Relaxed crystal structures

NaTa3O8 (P21/c), relaxed in r2SCAN:
{"group": "P2_1/c", "cell": {"a": 7.595, "b": 5.156, "c": 15.552, "beta": 107.56}, "sites": [["Na", "4e", 0.2269, 0.2369, 0.0752], ["Ta", "4e", 0.0046, 0.7269, 0.1645], ["Ta", "4e", 0.2602, 0.7309, 0.4189], ["Ta", "4e", 0.4959, 0.7311, 0.1678], ["O", "4e", -0.0221, 0.0355, 0.0964], ["O", "4e", 0.0808, 0.6015, 0.7825], ["O", "4e", 0.1456, 0.0375, 0.4441], ["O", "4e", 0.2316, 0.6201, 0.1559], ["O", "4e", 0.2831, 0.0959, 0.8433], ["O", "4e", 0.3667, 0.6297, 0.5374], ["O", "4e", 0.4256, 0.058, 0.2199], ["O", "4e", 0.4583, 0.5845, 0.8931]]}

LiNb3O8 (P21/c), relaxed in r2SCAN:
{"group": "P2_1/c", "cell": {"a": 7.492, "b": 5.025, "c": 15.329, "beta": 107.31}, "sites": [["Li", "4e", 0.2393, 0.2425, 0.0793], ["Nb", "4e", 0.0189, 0.7416, 0.1649], ["Nb", "4e", 0.2516, 0.7452, 0.4258], ["Nb", "4e", 0.4912, 0.2333, 0.3314], ["O", "4e", 0.0003, 0.0625, 0.0986], ["O", "4e", 0.0851, 0.584, 0.7837], ["O", "4e", 0.1479, 0.0667, 0.451], ["O", "4e", 0.2364, 0.5973, 0.155], ["O", "4e", 0.279, 0.0813, 0.8451], ["O", "4e", 0.3527, 0.6031, 0.5395], ["O", "4e", 0.4143, 0.0678, 0.2177], ["O", "4e", 0.4613, 0.578, 0.8994]]}

NaNb3O8 (P21/c), relaxed in r2SCAN:
{"group": "P2_1/c", "cell": {"a": 7.634, "b": 5.144, "c": 15.66, "beta": 107.52}, "sites": [["Na", "4e", 0.2258, 0.237, 0.0747], ["Nb", "4e", 0.0129, 0.7278, 0.1666], ["Nb", "4e", 0.2611, 0.7326, 0.4216], ["Nb", "4e", 0.5056, 0.7253, 0.17], ["O", "4e", -0.0232, 0.0336, 0.0972], ["O", "4e", 0.0789, 0.5967, 0.7811], ["O", "4e", 0.1456, 0.0386, 0.4429], ["O", "4e", 0.2343, 0.6188, 0.1567], ["O", "4e", 0.2871, 0.0911, 0.8428], ["O", "4e", 0.3652, 0.6278, 0.5368], ["O", "4e", 0.4206, 0.062, 0.2196], ["O", "4e", 0.459, 0.5839, 0.8937]]}

KTa3O8 (P21/c), relaxed in r2SCAN:
{"group": "P2_1/c", "cell": {"a": 7.796, "b": 5.268, "c": 15.956, "beta": 107.53}, "sites": [["K", "4e", 0.2054, 0.2312, 0.0707], ["Ta", "4e", 0.0017, 0.7151, 0.1669], ["Ta", "4e", 0.2725, 0.7197, 0.4174], ["Ta", "4e", 0.4942, 0.7279, 0.1687], ["O", "4e", -0.0556, 0.0002, 0.0923], ["O", "4e", 0.0708, 0.605, 0.7775], ["O", "4e", 0.1364, 0.0016, 0.4344], ["O", "4e", 0.2278, 0.654, 0.1559], ["O", "4e", 0.2946, 0.0975, 0.8404], ["O", "4e", 0.3807, 0.6539, 0.535], ["O", "4e", 0.4372, 0.0522, 0.2241], ["O", "4e", 0.4523, 0.5847, 0.8873]]}

AgTa3O8 (P21/c), relaxed in r2SCAN:
{"group": "P2_1/c", "cell": {"a": 7.688, "b": 5.194, "c": 15.689, "beta": 107.26}, "sites": [["Ag", "4e", 0.2252, 0.2387, 0.0761], ["Ta", "4e", 0.0031, 0.7325, 0.1656], ["Ta", "4e", 0.2603, 0.7359, 0.4174], ["Ta", "4e", 0.4936, 0.7392, 0.1666], ["O", "4e", -0.0264, 0.0401, 0.0978], ["O", "4e", 0.0768, 0.5956, 0.7818], ["O", "4e", 0.1444, 0.041, 0.4415], ["O", "4e", 0.2299, 0.6419, 0.1571], ["O", "4e", 0.2867, 0.0897, 0.8437], ["O", "4e", 0.3697, 0.6436, 0.5355], ["O", "4e", 0.435, 0.0602, 0.2235], ["O", "4e", 0.4508, 0.5781, 0.8901]]}
